Relaxed structures: P4mm BaTiO3(110) on Imma SiB3(110)

4 cells of BaTiO3(110) on 2 of SiB3(110), with [001] along [1-11]; the film is strained by +4.4% and −1.5% in the plane and +0.4% along its normal. The learned potential PET-MAD placed the film on the substrate, for up to three pairs of terminations. DFT then relaxed up to 6 Å on each side of the interface, with the rest of the substrate held and the rest of the film rigid, and the same atoms of each slab alone.

The interface (168 B, 28 Ba, 84 O, 56 Si and 28 Ti atoms), relaxed in r2SCAN+rVV10:
364
Lattice="3.0998 7.5344 0 -9.2995 7.5344 0 0 0 57.6" pbc="T T F"
B -6.198 9.463 6.781
B 0.001 9.463 6.781
B -6.984 8.062 7.015
B -5.364 8.089 7.009
B -0.784 8.062 7.015
B 0.835 8.089 7.009
Si 0.012 3.077 7.347
Si -3.088 10.611 7.347
B -1.625 2.044 7.613
B -7.658 9.529 7.644
B -1.458 9.529 7.644
B -4.725 9.579 7.613
B -6.159 7.028 8.13
B 0.041 7.028 8.13
B -3.079 2.974 8.154
Si -3.481 4.936 8.225
B -6.179 10.509 8.154
Si -6.581 12.47 8.225
Si -5.786 5.079 8.316
Si 0.414 5.079 8.316
B -7.592 7.958 8.627
B -4.708 8.004 8.595
B -1.392 7.958 8.627
B 1.492 8.004 8.595
Si -3.047 7.031 9.068
Si -6.146 14.565 9.068
B -2.102 2.023 9.346
B -5.202 9.558 9.346
B -7.148 9.528 9.374
B -0.948 9.528 9.374
B -6.15 8.051 9.657
B 0.049 8.051 9.657
B 0.035 4.181 10.126
B -3.065 11.715 10.126
B -0.953 2.708 10.432
B -4.053 10.243 10.432
B 0.981 2.669 10.458
B -2.119 10.204 10.458
Si -3.092 5.145 10.644
Si -6.192 12.679 10.644
B -1.384 4.279 11.145
B -4.484 11.814 11.145
B -4.777 4.216 11.202
B 1.422 4.216 11.202
Si -5.791 7.19 11.495
Si 0.409 7.19 11.495
B -6.178 5.193 11.649
B 0.021 5.193 11.649
B -0.013 1.797 11.668
B -3.113 9.331 11.668
Si -3.476 7.328 11.776
Si 2.724 7.328 11.776
B -1.419 2.771 12.139
B -4.519 10.306 12.139
B -7.912 10.252 12.175
B -1.712 10.252 12.175
Si -6.215 9.415 12.732
Si -0.016 9.415 12.732
B -5.237 4.289 12.886
B -0.963 4.322 12.864
B 0.963 4.289 12.886
B -4.062 11.857 12.864
B -0.016 2.831 13.212
B -3.116 10.366 13.212
B -3.116 6.473 13.578
B -6.215 14.008 13.578
B -4.062 4.982 13.927
B -2.137 5.015 13.904
B -7.162 12.517 13.927
B -5.237 12.55 13.904
Si -6.215 7.424 14.058
Si -0.016 7.424 14.058
B -7.912 6.587 14.615
B -1.712 6.587 14.615
B -4.519 6.533 14.651
B 1.681 6.533 14.651
Si -0.394 1.958 15.006
Si -3.494 9.492 15.006
B -3.084 4.119 15.146
B -3.116 7.5 15.12
B 3.084 7.5 15.12
B -6.184 11.654 15.146
Si -5.806 9.661 15.26
Si 0.394 9.661 15.26
B -1.681 5.086 15.615
B -4.781 12.621 15.615
B -4.488 5.032 15.651
B 1.712 5.032 15.651
Si 0.016 4.195 16.208
Si -3.084 11.73 16.208
B -2.137 6.637 16.34
B -5.237 14.171 16.34
B -4.062 6.604 16.362
B 2.137 6.604 16.362
B -3.084 5.146 16.688
B -6.184 12.68 16.688
B -6.184 8.788 17.054
B 0.016 8.788 17.054
B -7.162 7.33 17.38
B -5.237 7.297 17.402
B -0.963 7.33 17.38
B 0.963 7.297 17.402
Si 0.016 2.204 17.534
Si -3.084 9.739 17.534
B -4.781 8.848 18.127
B 1.419 8.848 18.127
B -7.587 8.902 18.091
B -1.388 8.902 18.091
Si -2.706 4.273 18.482
Si -5.806 11.807 18.482
B -6.215 6.434 18.622
B -0.016 6.434 18.622
B -6.184 9.815 18.596
B 0.016 9.815 18.596
Si -0.394 4.442 18.736
Si -3.494 11.976 18.736
B -4.812 7.347 19.127
B 1.388 7.347 19.127
B -7.619 7.401 19.091
B -1.419 7.401 19.091
Si -3.116 6.51 19.684
Si -6.215 14.044 19.684
B -5.237 8.919 19.838
B 0.963 8.919 19.838
B -7.162 8.952 19.816
B -0.963 8.952 19.816
B -6.215 7.461 20.164
B -0.016 7.461 20.164
B -0.016 3.568 20.53
B -3.116 11.103 20.53
B -0.963 2.077 20.879
B -8.337 9.645 20.856
B -4.062 9.612 20.879
B -2.137 9.645 20.856
Si -3.116 4.519 21.01
Si -6.215 12.053 21.01
B -1.419 3.628 21.603
B 1.388 3.682 21.567
B -4.519 11.163 21.603
B -1.712 11.217 21.567
Si -6.594 6.588 21.958
Si -0.394 6.588 21.958
B 0.016 1.214 22.098
B -0.016 4.595 22.072
B -3.084 8.749 22.098
B -3.116 12.13 22.072
Si -2.706 6.756 22.212
Si -5.806 14.291 22.212
B -1.388 2.127 22.603
B -7.881 9.716 22.567
B -4.488 9.662 22.603
B -1.681 9.716 22.567
Si -6.184 8.825 23.16
Si 0.016 8.825 23.16
B -0.963 3.699 23.314
B 0.963 3.732 23.292
B -4.062 11.233 23.314
B -2.137 11.267 23.292
B 0.016 2.241 23.64
B -3.084 9.776 23.64
B -3.084 5.883 24.006
B -6.184 13.418 24.006
B -4.062 4.425 24.332
B -7.162 11.96 24.332
B -2.137 4.392 24.355
B -5.237 11.927 24.355
Si -6.184 6.834 24.486
Si 0.016 6.834 24.486
B -4.488 5.997 25.043
B 1.712 5.997 25.043
B -1.685 5.945 25.088
B -4.786 13.472 25.094
Si 0.334 1.379 25.464
Si -2.708 8.915 25.458
B -6.228 11.043 25.536
B -3.117 3.53 25.575
B -3.087 6.92 25.561
B -6.193 14.442 25.581
Si -6.643 9.056 25.721
Si -0.377 9.072 25.758
B -4.521 4.494 26.028
B 1.658 4.483 25.993
B -1.715 4.443 26.086
B -4.816 11.946 26.067
Si -0.017 3.573 26.613
Si -3.105 11.124 26.633
B -4.069 6.038 26.773
B -2.139 6.02 26.802
B 2.124 6.013 26.792
B -5.27 13.491 26.804
B -6.254 11.997 27.044
B -3.134 4.528 27.12
B -6.3 8.153 27.545
B 0.014 8.221 27.595
B -5.26 6.697 27.829
B -7.178 6.63 27.892
B -0.977 6.746 27.876
B 0.983 6.714 27.909
Si -3.148 9.204 28.137
Si -0.072 1.652 28.205
B -7.727 8.136 28.628
B -4.856 8.285 28.562
B -1.43 8.3 28.648
B 1.4 8.244 28.71
Si -6.663 11.146 28.771
Si -3.426 3.696 28.972
Si 0.301 3.796 29.027
B -6.18 5.724 29.074
B -0.042 5.822 29.087
B -6.344 9.194 29.081
B 0.028 9.226 29.137
Si -2.701 11.266 29.139
B -4.777 6.754 29.533
B -1.456 6.796 29.544
B -7.653 6.539 29.59
B 1.421 6.708 29.678
Si -3.076 5.82 30.003
Si -6.228 13 30.009
B -5.548 8.152 30.111
B -7.26 8.094 30.332
B -0.866 8.341 30.367
B 0.872 8.263 30.435
B -6.17 6.735 30.634
B -0.099 6.74 30.617
O -8.011 8.361 31.512
O -1.331 9.044 31.548
O -6.355 12.152 31.533
O -3.032 5.957 31.717
O -0.279 6.126 31.912
Ba 0.59 3.031 32.307
Ba -5.146 4.533 32.406
Ba -3.548 8.429 32.623
O -2.195 3.659 32.705
Ba 2.161 6.742 32.754
Ti 0.136 9.521 32.756
O -5.949 9.601 32.8
Ti -1.703 5.462 32.914
Ti -6.957 7.407 32.87
Ti -5.504 11.357 32.979
O -4.489 13.236 32.989
O -5.441 7.087 34.071
O 1.368 8.877 34.063
O -1.248 9.777 34.082
O -3.884 10.864 34.072
O -8.239 8.073 34.193
O -0.158 5.117 34.256
O -2.692 6.219 34.26
O -6.721 11.794 34.256
O -4.865 4.757 35.488
Ti -4.309 6.491 35.543
O -3.382 8.54 35.537
Ti -2.764 10.254 35.514
Ti -0.398 0.86 35.574
O 0.464 2.855 35.603
Ba -2.319 3.684 35.632
Ti 1.03 4.596 35.58
O 2.066 6.674 35.574
Ba -0.719 7.513 35.624
Ba -6.199 9.372 35.584
Ba -4.611 13.15 35.649
O -1.641 1.429 36.937
O -5.508 7.051 36.903
O -3.92 10.84 36.898
O -0.074 5.186 36.997
O -2.805 6.124 37.004
O -8.237 8.008 36.996
O -1.244 9.89 36.98
O -6.66 11.767 37.016
Ba 0.386 2.782 38.385
O -2.176 3.813 38.387
Ba -5.039 4.665 38.385
Ti -1.653 5.574 38.387
Ba 1.936 6.549 38.385
Ti -7.078 7.458 38.387
O -0.627 7.58 38.387
Ba -3.489 8.432 38.385
Ti -0.103 9.341 38.387
O -6.051 9.464 38.387
Ti -5.528 11.225 38.387
O -4.501 13.231 38.387
O -1.606 1.411 39.821
O -0.056 5.178 39.821
O -2.768 6.121 39.777
O -5.481 7.062 39.821
O -8.192 8.005 39.777
O -1.218 9.888 39.777
O -3.931 10.829 39.821
O -6.643 11.772 39.777
Ti -0.491 0.865 41.21
O 0.536 2.871 41.21
Ba -2.326 3.723 41.208
Ti 1.059 4.633 41.21
O -4.889 4.755 41.21
Ti -4.366 6.516 41.21
O 2.086 6.638 41.21
Ba -0.776 7.491 41.208
O -3.339 8.522 41.21
Ba -6.201 9.374 41.208
Ti -2.816 10.283 41.21
Ba -4.651 13.141 41.208
O -1.605 1.412 42.6
O -0.055 5.179 42.6
O -2.769 6.12 42.644
O -5.48 7.063 42.6
O -8.194 8.004 42.644
O -1.219 9.887 42.644
O -3.93 10.83 42.6
O -6.644 11.771 42.644
Ba 0.386 2.782 44.031
O -2.176 3.813 44.033
Ba -5.039 4.665 44.031
Ti -1.653 5.574 44.033
Ba 1.936 6.549 44.031
Ti -7.078 7.458 44.033
O -0.627 7.58 44.033
Ba -3.489 8.432 44.031
Ti -0.103 9.341 44.033
O -6.051 9.464 44.033
Ti -5.528 11.225 44.033
O -4.501 13.231 44.033
O -2.768 6.121 45.423
O -8.192 8.005 45.423
O -1.218 9.888 45.423
O -6.643 11.772 45.423
O -1.606 1.411 45.467
O -0.056 5.178 45.467
O -5.481 7.062 45.467
O -3.931 10.829 45.467
Ba -2.306 3.712 46.818
Ba -0.756 7.479 46.818
Ba -6.181 9.363 46.818
Ba -4.631 13.13 46.818
Ti -0.485 0.863 46.881
O 0.51 2.877 46.878
Ti 1.065 4.63 46.881
O -4.915 4.76 46.878
Ti -4.359 6.514 46.881
O 2.06 6.644 46.878
O -3.365 8.528 46.878
Ti -2.809 10.281 46.881
O -2.768 6.106 48.151
O -8.193 7.989 48.151
O -1.218 9.873 48.151
O -6.643 11.757 48.151
O -1.512 1.4 48.345
O 0.038 5.167 48.345
O -5.386 7.05 48.345
O -3.836 10.818 48.345
O -2.112 3.767 49.644
Ti -1.752 5.627 49.572
Ti -7.176 7.511 49.572
O -0.562 7.534 49.644
O -5.987 9.417 49.644
Ti -0.202 9.395 49.572
Ti -5.626 11.278 49.572
O -4.437 13.184 49.644
Ba 0.458 2.821 49.778
Ba -4.966 4.704 49.778
Ba 2.008 6.588 49.778
Ba -3.417 8.471 49.778
O -2.842 6.163 50.815
O -8.267 8.047 50.815
O -1.292 9.931 50.815
O -6.717 11.814 50.815

The strained slab of P4mm BaTiO3(110) alone (28 Ba, 84 O and 28 Ti atoms), relaxed in r2SCAN+rVV10:
140
Lattice="3.0998 7.5344 0 -9.2995 7.5344 0 0 0 33.6" pbc="T T F"
O -2.861 6.154 7.205
O -8.286 8.038 7.205
O -1.311 9.921 7.205
O -6.735 11.804 7.205
Ba 0.442 2.808 8.232
Ba -4.983 4.692 8.232
Ba 1.992 6.575 8.231
Ba -3.433 8.459 8.232
O -2.144 3.758 8.387
Ti -1.771 5.617 8.449
Ti -7.196 7.502 8.448
O -0.594 7.525 8.387
O -6.019 9.408 8.387
Ti -0.221 9.385 8.449
Ti -5.646 11.268 8.449
O -4.469 13.177 8.387
O -1.534 1.386 9.652
O 0.016 5.154 9.652
O -5.408 7.037 9.652
O -3.859 10.804 9.651
O -2.789 6.095 9.869
O -8.214 7.979 9.869
O -1.239 9.862 9.869
O -6.664 11.746 9.868
Ti -0.514 0.853 11.127
O 0.484 2.865 11.126
Ti 1.036 4.62 11.127
O -4.941 4.748 11.126
Ti -4.389 6.503 11.127
O 2.034 6.632 11.126
O -3.39 8.515 11.126
Ti -2.839 10.271 11.127
Ba -2.332 3.708 11.191
Ba -0.782 7.475 11.191
Ba -6.207 9.359 11.191
Ba -4.657 13.126 11.19
O -1.658 1.405 12.51
O -0.108 5.173 12.51
O -5.532 7.056 12.51
O -3.982 10.824 12.51
O -2.814 6.117 12.611
O -8.239 8 12.611
O -1.265 9.884 12.611
O -6.689 11.767 12.611
Ba 0.356 2.773 13.977
O -2.207 3.804 13.979
Ba -5.069 4.656 13.977
Ti -1.684 5.565 13.978
Ba 1.905 6.54 13.977
Ti -7.109 7.449 13.978
O -0.657 7.571 13.979
Ba -3.519 8.423 13.977
Ti -0.134 9.333 13.978
O -6.082 9.455 13.979
Ti -5.559 11.216 13.978
O -4.532 13.222 13.979
O -1.637 1.402 15.413
O -0.087 5.17 15.413
O -2.798 6.112 15.369
O -5.512 7.053 15.413
O -8.223 7.996 15.369
O -1.248 9.879 15.369
O -3.962 10.82 15.413
O -6.673 11.763 15.369
Ti -0.521 0.856 16.801
O 0.505 2.862 16.802
Ba -2.357 3.714 16.8
Ti 1.029 4.624 16.801
O -4.919 4.746 16.802
Ti -4.396 6.507 16.801
O 2.055 6.63 16.802
Ba -0.807 7.482 16.8
O -3.369 8.513 16.802
Ba -6.232 9.365 16.8
Ti -2.846 10.274 16.801
Ba -4.682 13.132 16.8
O -1.636 1.403 18.192
O -0.086 5.17 18.192
O -2.799 6.111 18.236
O -5.511 7.054 18.192
O -8.224 7.995 18.236
O -1.249 9.879 18.236
O -3.961 10.821 18.192
O -6.674 11.762 18.236
Ba 0.356 2.773 19.623
O -2.207 3.804 19.625
Ba -5.069 4.656 19.623
Ti -1.684 5.565 19.624
Ba 1.905 6.54 19.623
Ti -7.109 7.449 19.624
O -0.657 7.571 19.625
Ba -3.519 8.423 19.623
Ti -0.134 9.333 19.624
O -6.082 9.455 19.625
Ti -5.559 11.216 19.624
O -4.532 13.222 19.625
O -2.798 6.112 21.015
O -8.223 7.996 21.015
O -1.248 9.879 21.015
O -6.673 11.763 21.015
O -1.637 1.402 21.059
O -0.087 5.17 21.059
O -5.512 7.053 21.059
O -3.962 10.82 21.059
Ba -2.336 3.703 22.41
Ba -0.786 7.47 22.41
Ba -6.211 9.354 22.41
Ba -4.661 13.121 22.41
Ti -0.515 0.854 22.473
O 0.48 2.868 22.47
Ti 1.035 4.621 22.473
O -4.945 4.752 22.47
Ti -4.39 6.505 22.473
O 2.03 6.635 22.47
O -3.395 8.519 22.47
Ti -2.84 10.272 22.473
O -2.799 6.097 23.743
O -8.223 7.98 23.743
O -1.249 9.864 23.743
O -6.673 11.748 23.743
O -1.542 1.391 23.936
O 0.008 5.158 23.936
O -5.417 7.042 23.936
O -3.867 10.809 23.936
O -2.142 3.758 25.235
Ti -1.782 5.618 25.163
Ti -7.207 7.502 25.163
O -0.593 7.525 25.235
O -6.017 9.408 25.235
Ti -0.232 9.386 25.163
Ti -5.657 11.269 25.163
O -4.467 13.176 25.235
Ba 0.428 2.812 25.369
Ba -4.997 4.695 25.369
Ba 1.978 6.579 25.369
Ba -3.447 8.463 25.369
O -2.872 6.154 26.406
O -8.297 8.038 26.406
O -1.322 9.922 26.406
O -6.747 11.805 26.406
